Relaxed structures from a DFT study of the reaction Ge2H6(g) → GeH3* + GeH3* (dissociative adsorption; the two halves go to facing atoms of two dimer rows) at whichever two nearby dimer atoms give the lowest path (bare Si and bare Si) on clean Si(001)-2×1, strained by −1.5% in its plane

They can include metastable forms and reference structures, such as a clean host or a free molecule. Learned potentials proposed many of the starting structures, and made any amorphous part.

A slab (Ge2H38Si112), relaxed in r2SCAN+rVV10 with the first 64 atoms held:
152
Lattice="15.1441 0 0 0 15.1441 0 0 0 27.5" pbc="T T F"
H 1.893 0.771 6
H 5.679 0.771 6
H 9.465 0.771 6
H 13.251 0.771 6
H 1.893 3.015 6
H 5.679 3.015 6
H 9.465 3.015 6
H 13.251 3.015 6
H 1.893 4.557 6
H 5.679 4.557 6
H 9.465 4.557 6
H 13.251 4.557 6
H 1.893 6.801 6
H 5.679 6.801 6
H 9.465 6.801 6
H 13.251 6.801 6
H 1.893 8.343 6
H 5.679 8.343 6
H 9.465 8.343 6
H 13.251 8.343 6
H 1.893 10.587 6
H 5.679 10.587 6
H 9.465 10.587 6
H 13.251 10.587 6
H 1.893 12.129 6
H 5.679 12.129 6
H 9.465 12.129 6
H 13.251 12.129 6
H 1.893 14.373 6
H 5.679 14.373 6
H 9.465 14.373 6
H 13.251 14.373 6
Si 1.893 1.893 6.98
Si 5.679 1.893 6.98
Si 9.465 1.893 6.98
Si 13.251 1.893 6.98
Si 1.893 5.679 6.98
Si 5.679 5.679 6.98
Si 9.465 5.679 6.98
Si 13.251 5.679 6.98
Si 1.893 9.465 6.98
Si 5.679 9.465 6.98
Si 9.465 9.465 6.98
Si 13.251 9.465 6.98
Si 1.893 13.251 6.98
Si 5.679 13.251 6.98
Si 9.465 13.251 6.98
Si 13.251 13.251 6.98
Si 0 1.893 8.354
Si 3.786 1.893 8.354
Si 7.572 1.893 8.354
Si 11.358 1.893 8.354
Si 0 5.679 8.354
Si 3.786 5.679 8.354
Si 7.572 5.679 8.354
Si 11.358 5.679 8.354
Si 0 9.465 8.354
Si 3.786 9.465 8.354
Si 7.572 9.465 8.354
Si 11.358 9.465 8.354
Si 0 13.251 8.354
Si 3.786 13.251 8.354
Si 7.572 13.251 8.354
Si 11.358 13.251 8.354
Si 3.85 0 9.726
Si 7.558 0 9.728
Si 11.422 0 9.727
Si 15.125 0 9.728
Si 3.807 3.786 9.726
Si 7.513 3.786 9.729
Si 11.375 3.784 9.724
Si 15.086 3.784 9.723
Si 3.848 7.572 9.726
Si 7.542 7.572 9.719
Si 11.417 7.572 9.72
Si 15.128 7.572 9.725
Si 3.807 11.358 9.726
Si 7.513 11.358 9.73
Si 11.373 11.359 9.726
Si 15.084 11.36 9.723
Si 1.921 0 11.003
Si 9.496 0 11.007
Si 1.868 3.787 11.002
Si 9.444 3.784 11.009
Si 1.92 7.573 11.005
Si 9.482 7.573 10.983
Si 1.867 11.358 11.001
Si 9.441 11.355 11.014
Si 5.708 0.001 11.194
Si 13.278 0 11.199
Si 5.653 3.79 11.197
Si 13.226 3.778 11.185
Si 5.702 7.573 11.198
Si 13.276 7.573 11.185
Si 5.652 11.355 11.198
Si 13.224 11.367 11.186
Si 1.892 1.894 12.347
Si 9.429 5.689 12.324
Si 1.891 9.467 12.349
Si 9.423 9.451 12.335
Si 1.893 13.25 12.347
Si 9.464 1.892 12.359
Si 1.894 5.678 12.35
Si 9.464 13.252 12.357
Si 5.677 1.893 12.613
Si 13.247 1.894 12.62
Si 5.686 5.679 12.621
Si 13.265 5.674 12.593
Si 5.685 9.465 12.622
Si 13.262 9.471 12.594
Si 5.676 13.252 12.613
Si 13.246 13.251 12.621
Si 11.253 5.718 13.823
Si 11.252 9.428 13.829
Si 3.687 1.784 13.891
Si 11.26 1.774 13.909
Si 0.096 2.006 13.891
Si 7.662 1.999 13.898
Si 0.096 5.562 13.89
Si 7.691 5.622 13.875
Si 3.692 5.793 13.893
Si 3.689 9.356 13.89
Si 7.682 9.517 13.891
Si 0.094 9.583 13.89
Si 0.096 13.137 13.891
Si 7.663 13.146 13.896
Si 3.687 13.364 13.892
Si 11.258 13.373 13.908
Si 0.989 -0.001 14.629
Si 8.558 0 14.644
Si 2.796 3.79 14.633
Si 10.321 3.757 14.636
Si 0.977 7.573 14.627
Si 2.795 11.359 14.633
Si 10.317 11.391 14.636
Si 8.2 7.564 15.095
Si 10.599 7.571 15.107
Si 3.202 0.002 15.389
Si 10.775 0.001 15.407
Si 0.579 3.784 15.394
Si 8.114 3.809 15.36
Si 3.189 7.576 15.385
Si 8.112 11.34 15.361
Si 0.578 11.359 15.394
H 13.191 7.701 16.984
Ge 11.685 7.555 17.216
H 6.002 6.755 17.313
Ge 7.353 7.463 17.317
H 11.43 6.239 17.945
H 7.18 8.865 17.892
H 11.21 8.715 18.085
H 8.315 6.684 18.211

A slab (Ge2H38Si112), relaxed in r2SCAN+rVV10 with the first 64 atoms held:
152
Lattice="15.1441 0 0 0 15.1441 0 0 0 27.5" pbc="T T F"
H 1.893 0.771 6
H 5.679 0.771 6
H 9.465 0.771 6
H 13.251 0.771 6
H 1.893 3.015 6
H 5.679 3.015 6
H 9.465 3.015 6
H 13.251 3.015 6
H 1.893 4.557 6
H 5.679 4.557 6
H 9.465 4.557 6
H 13.251 4.557 6
H 1.893 6.801 6
H 5.679 6.801 6
H 9.465 6.801 6
H 13.251 6.801 6
H 1.893 8.343 6
H 5.679 8.343 6
H 9.465 8.343 6
H 13.251 8.343 6
H 1.893 10.587 6
H 5.679 10.587 6
H 9.465 10.587 6
H 13.251 10.587 6
H 1.893 12.129 6
H 5.679 12.129 6
H 9.465 12.129 6
H 13.251 12.129 6
H 1.893 14.373 6
H 5.679 14.373 6
H 9.465 14.373 6
H 13.251 14.373 6
Si 1.893 1.893 6.98
Si 5.679 1.893 6.98
Si 9.465 1.893 6.98
Si 13.251 1.893 6.98
Si 1.893 5.679 6.98
Si 5.679 5.679 6.98
Si 9.465 5.679 6.98
Si 13.251 5.679 6.98
Si 1.893 9.465 6.98
Si 5.679 9.465 6.98
Si 9.465 9.465 6.98
Si 13.251 9.465 6.98
Si 1.893 13.251 6.98
Si 5.679 13.251 6.98
Si 9.465 13.251 6.98
Si 13.251 13.251 6.98
Si 0 1.893 8.354
Si 3.786 1.893 8.354
Si 7.572 1.893 8.354
Si 11.358 1.893 8.354
Si 0 5.679 8.354
Si 3.786 5.679 8.354
Si 7.572 5.679 8.354
Si 11.358 5.679 8.354
Si 0 9.465 8.354
Si 3.786 9.465 8.354
Si 7.572 9.465 8.354
Si 11.358 9.465 8.354
Si 0 13.251 8.354
Si 3.786 13.251 8.354
Si 7.572 13.251 8.354
Si 11.358 13.251 8.354
Si 3.848 0 9.725
Si 7.559 0.003 9.731
Si 11.413 -0.001 9.734
Si 15.118 -0.001 9.733
Si 3.809 3.785 9.722
Si 7.517 3.79 9.73
Si 11.379 3.787 9.722
Si 15.093 3.782 9.716
Si 3.844 7.572 9.722
Si 7.538 7.572 9.718
Si 11.407 7.572 9.723
Si 15.125 7.573 9.723
Si 3.808 11.359 9.725
Si 7.521 11.352 9.736
Si 11.378 11.358 9.729
Si 15.09 11.362 9.72
Si 1.872 3.782 10.998
Si 9.451 3.788 11.013
Si 1.916 7.575 11.002
Si 9.472 7.588 10.994
Si 1.869 11.362 11.002
Si 9.455 11.365 11.027
Si 1.918 15.141 11.002
Si 9.49 15.134 11.025
Si 5.651 3.782 11.191
Si 13.235 3.765 11.172
Si 5.696 7.575 11.191
Si 13.27 7.58 11.18
Si 5.651 11.362 11.193
Si 13.235 11.38 11.181
Si 5.706 15.14 11.19
Si 13.268 15.132 11.209
Si 1.892 1.892 12.346
Si 1.891 5.677 12.339
Si 9.396 5.705 12.337
Si 1.892 9.468 12.347
Si 9.46 1.898 12.364
Si 9.413 9.45 12.364
Si 1.889 13.251 12.354
Si 9.468 13.253 12.381
Si 5.675 1.888 12.608
Si 13.249 1.892 12.618
Si 5.665 5.675 12.603
Si 13.297 5.666 12.562
Si 5.682 9.469 12.606
Si 13.275 9.481 12.581
Si 13.222 13.244 12.646
Si 5.691 13.254 12.614
Si 11.304 5.645 13.813
Si 11.287 9.593 13.839
Si 3.689 1.778 13.89
Si 11.266 1.765 13.913
Si 0.098 2.001 13.889
Si 7.66 1.978 13.891
Si 0.105 5.555 13.89
Si 7.643 5.602 13.887
Si 3.682 5.789 13.884
Si 3.694 9.356 13.878
Si 0.096 9.589 13.892
Si 7.653 9.579 13.895
Si 0.087 13.134 13.895
Si 7.66 13.097 13.913
Si 11.217 13.276 13.916
Si 3.697 13.368 13.883
Si 10.269 3.727 14.629
Si 2.796 3.782 14.629
Si 0.975 7.575 14.619
Si 10.429 7.611 14.602
Si 2.811 11.362 14.621
Si 0.986 15.137 14.63
Si 8.546 15.107 14.631
Si 8.107 7.586 15.061
Si 10.511 11.388 15.14
Si 0.58 3.777 15.395
Si 8.071 3.79 15.369
Si 3.19 7.576 15.373
Si 8.089 11.333 15.434
Si 0.602 11.362 15.391
Si 3.202 15.141 15.386
Si 10.763 15.112 15.352
H 13.116 11.331 17.101
Ge 11.6 11.176 17.241
Ge 7.657 7.604 17.398
H 6.148 7.71 17.594
H 11.316 9.776 17.792
H 8.163 6.314 18.033
H 8.345 8.796 18.049
H 11.086 12.204 18.243

A slab (Ge2H38Si112), relaxed in r2SCAN+rVV10 with the first 64 atoms held:
152
Lattice="15.1441 0 0 0 15.1441 0 0 0 27.5" pbc="T T F"
H 1.893 0.771 6
H 5.679 0.771 6
H 9.465 0.771 6
H 13.251 0.771 6
H 1.893 3.015 6
H 5.679 3.015 6
H 9.465 3.015 6
H 13.251 3.015 6
H 1.893 4.557 6
H 5.679 4.557 6
H 9.465 4.557 6
H 13.251 4.557 6
H 1.893 6.801 6
H 5.679 6.801 6
H 9.465 6.801 6
H 13.251 6.801 6
H 1.893 8.343 6
H 5.679 8.343 6
H 9.465 8.343 6
H 13.251 8.343 6
H 1.893 10.587 6
H 5.679 10.587 6
H 9.465 10.587 6
H 13.251 10.587 6
H 1.893 12.129 6
H 5.679 12.129 6
H 9.465 12.129 6
H 13.251 12.129 6
H 1.893 14.373 6
H 5.679 14.373 6
H 9.465 14.373 6
H 13.251 14.373 6
Si 1.893 1.893 6.98
Si 5.679 1.893 6.98
Si 9.465 1.893 6.98
Si 13.251 1.893 6.98
Si 1.893 5.679 6.98
Si 5.679 5.679 6.98
Si 9.465 5.679 6.98
Si 13.251 5.679 6.98
Si 1.893 9.465 6.98
Si 5.679 9.465 6.98
Si 9.465 9.465 6.98
Si 13.251 9.465 6.98
Si 1.893 13.251 6.98
Si 5.679 13.251 6.98
Si 9.465 13.251 6.98
Si 13.251 13.251 6.98
Si 0 1.893 8.354
Si 3.786 1.893 8.354
Si 7.572 1.893 8.354
Si 11.358 1.893 8.354
Si 0 5.679 8.354
Si 3.786 5.679 8.354
Si 7.572 5.679 8.354
Si 11.358 5.679 8.354
Si 0 9.465 8.354
Si 3.786 9.465 8.354
Si 7.572 9.465 8.354
Si 11.358 9.465 8.354
Si 0 13.251 8.354
Si 3.786 13.251 8.354
Si 7.572 13.251 8.354
Si 11.358 13.251 8.354
Si 3.85 0 9.726
Si 7.558 0 9.728
Si 11.422 0 9.726
Si 15.125 0 9.728
Si 3.807 3.786 9.726
Si 7.513 3.786 9.73
Si 11.373 3.785 9.727
Si 15.084 3.784 9.723
Si 3.848 7.572 9.726
Si 7.542 7.572 9.719
Si 11.417 7.572 9.72
Si 15.128 7.572 9.725
Si 3.808 11.358 9.726
Si 7.513 11.359 9.729
Si 11.376 11.36 9.724
Si 15.086 11.36 9.723
Si 1.921 0.001 11.003
Si 9.497 0 11.007
Si 1.867 3.786 11.001
Si 9.441 3.789 11.015
Si 1.92 7.572 11.005
Si 9.483 7.571 10.982
Si 1.869 11.358 11.002
Si 9.444 11.359 11.009
Si 5.709 -0.001 11.195
Si 13.278 0 11.199
Si 5.652 3.79 11.198
Si 13.224 3.778 11.186
Si 5.702 7.572 11.199
Si 13.276 7.572 11.185
Si 5.653 11.355 11.198
Si 13.226 11.367 11.185
Si 1.894 1.894 12.348
Si 1.892 5.677 12.349
Si 9.423 5.693 12.335
Si 9.429 9.455 12.324
Si 1.891 13.25 12.347
Si 9.463 1.891 12.358
Si 1.894 9.466 12.351
Si 9.464 13.252 12.358
Si 5.675 1.893 12.612
Si 13.246 1.893 12.62
Si 5.685 5.679 12.623
Si 13.263 5.674 12.595
Si 5.687 9.465 12.621
Si 13.265 9.471 12.592
Si 5.677 13.251 12.614
Si 13.247 13.25 12.62
Si 11.253 5.718 13.828
Si 11.253 9.427 13.822
Si 3.687 1.785 13.894
Si 11.26 1.772 13.907
Si 0.096 2.006 13.89
Si 7.661 1.995 13.897
Si 0.094 5.559 13.89
Si 7.683 5.627 13.891
Si 3.689 5.79 13.892
Si 3.692 9.354 13.893
Si 7.691 9.522 13.876
Si 0.095 9.581 13.89
Si 0.096 13.137 13.891
Si 7.664 13.143 13.898
Si 3.687 13.364 13.891
Si 11.259 13.372 13.908
Si 0.989 -0.001 14.629
Si 2.793 3.789 14.636
Si 10.319 3.755 14.633
Si 0.977 7.57 14.627
Si 2.796 11.357 14.632
Si 10.321 11.389 14.636
Si 8.559 15.142 14.644
Si 8.201 7.58 15.096
Si 10.6 7.574 15.107
Si 3.202 0.001 15.388
Si 10.776 0 15.408
Si 0.575 3.783 15.395
Si 8.115 3.803 15.358
Si 3.189 7.572 15.384
Si 8.114 11.334 15.362
Si 0.578 11.358 15.394
H 13.199 7.479 16.974
Ge 11.693 7.601 17.213
Ge 7.355 7.677 17.318
H 6.001 8.38 17.316
H 7.187 6.274 17.893
H 11.419 8.911 17.945
H 11.239 6.431 18.082
H 8.314 8.46 18.212

A slab (Ge2H38Si112), relaxed in r2SCAN+rVV10 with the first 64 atoms held:
152
Lattice="15.1441 0 0 0 15.1441 0 0 0 27.5" pbc="T T F"
H 1.893 0.771 6
H 5.679 0.771 6
H 9.465 0.771 6
H 13.251 0.771 6
H 1.893 3.015 6
H 5.679 3.015 6
H 9.465 3.015 6
H 13.251 3.015 6
H 1.893 4.557 6
H 5.679 4.557 6
H 9.465 4.557 6
H 13.251 4.557 6
H 1.893 6.801 6
H 5.679 6.801 6
H 9.465 6.801 6
H 13.251 6.801 6
H 1.893 8.343 6
H 5.679 8.343 6
H 9.465 8.343 6
H 13.251 8.343 6
H 1.893 10.587 6
H 5.679 10.587 6
H 9.465 10.587 6
H 13.251 10.587 6
H 1.893 12.129 6
H 5.679 12.129 6
H 9.465 12.129 6
H 13.251 12.129 6
H 1.893 14.373 6
H 5.679 14.373 6
H 9.465 14.373 6
H 13.251 14.373 6
Si 1.893 1.893 6.98
Si 5.679 1.893 6.98
Si 9.465 1.893 6.98
Si 13.251 1.893 6.98
Si 1.893 5.679 6.98
Si 5.679 5.679 6.98
Si 9.465 5.679 6.98
Si 13.251 5.679 6.98
Si 1.893 9.465 6.98
Si 5.679 9.465 6.98
Si 9.465 9.465 6.98
Si 13.251 9.465 6.98
Si 1.893 13.251 6.98
Si 5.679 13.251 6.98
Si 9.465 13.251 6.98
Si 13.251 13.251 6.98
Si 0 1.893 8.354
Si 3.786 1.893 8.354
Si 7.572 1.893 8.354
Si 11.358 1.893 8.354
Si 0 5.679 8.354
Si 3.786 5.679 8.354
Si 7.572 5.679 8.354
Si 11.358 5.679 8.354
Si 0 9.465 8.354
Si 3.786 9.465 8.354
Si 7.572 9.465 8.354
Si 11.358 9.465 8.354
Si 0 13.251 8.354
Si 3.786 13.251 8.354
Si 7.572 13.251 8.354
Si 11.358 13.251 8.354
Si 3.85 0 9.726
Si 7.557 0 9.728
Si 11.421 0 9.726
Si 15.125 0 9.728
Si 3.808 3.786 9.726
Si 7.513 3.786 9.729
Si 11.375 3.784 9.724
Si 15.086 3.784 9.723
Si 3.849 7.572 9.726
Si 7.541 7.572 9.719
Si 11.416 7.572 9.72
Si 15.129 7.572 9.725
Si 3.808 11.358 9.727
Si 7.513 11.358 9.73
Si 11.372 11.359 9.726
Si 15.084 11.36 9.723
Si 1.921 0.001 11.002
Si 9.496 0 11.008
Si 1.869 3.787 11.001
Si 9.443 3.784 11.009
Si 1.921 7.572 11.004
Si 9.482 7.573 10.983
Si 1.868 11.359 11.001
Si 9.441 11.355 11.014
Si 5.708 0 11.195
Si 13.277 0.001 11.198
Si 5.653 3.789 11.198
Si 13.225 3.778 11.185
Si 5.701 7.573 11.199
Si 13.275 7.572 11.184
Si 5.652 11.355 11.199
Si 13.223 11.367 11.185
Si 1.891 1.894 12.347
Si 1.894 5.678 12.35
Si 9.429 5.688 12.323
Si 1.889 9.467 12.348
Si 9.423 9.451 12.334
Si 1.89 13.251 12.347
Si 9.464 1.891 12.36
Si 9.464 13.252 12.357
Si 5.677 1.893 12.614
Si 13.247 1.894 12.619
Si 5.686 5.679 12.62
Si 13.265 5.674 12.593
Si 5.685 9.466 12.622
Si 13.261 9.471 12.593
Si 5.677 13.252 12.616
Si 13.246 13.251 12.619
Si 11.253 5.719 13.823
Si 11.251 9.426 13.829
Si 3.686 1.784 13.89
Si 11.26 1.774 13.909
Si 0.096 2.007 13.891
Si 7.662 1.999 13.899
Si 0.096 5.562 13.891
Si 7.69 5.622 13.874
Si 3.692 5.794 13.893
Si 3.688 9.356 13.888
Si 7.683 9.519 13.89
Si 0.092 9.581 13.89
Si 0.094 13.138 13.891
Si 7.664 13.144 13.897
Si 3.686 13.365 13.891
Si 11.259 13.374 13.908
Si 0.986 0 14.631
Si 8.559 0 14.643
Si 2.796 3.79 14.632
Si 10.321 3.757 14.636
Si 0.977 7.572 14.629
Si 2.789 11.359 14.627
Si 10.321 11.39 14.637
Si 8.197 7.565 15.094
Si 10.596 7.571 15.109
Si 3.2 0.002 15.388
Si 10.775 0.001 15.408
Si 0.579 3.785 15.394
Si 8.115 3.81 15.36
Si 3.191 7.576 15.384
Si 8.118 11.339 15.364
Si 0.575 11.359 15.393
H 13.197 7.675 16.975
Ge 11.69 7.557 17.214
H 6.065 6.593 17.309
Ge 7.316 7.468 17.304
H 6.948 8.863 17.798
H 11.415 6.253 17.957
H 11.237 8.735 18.071
H 8.339 6.865 18.263
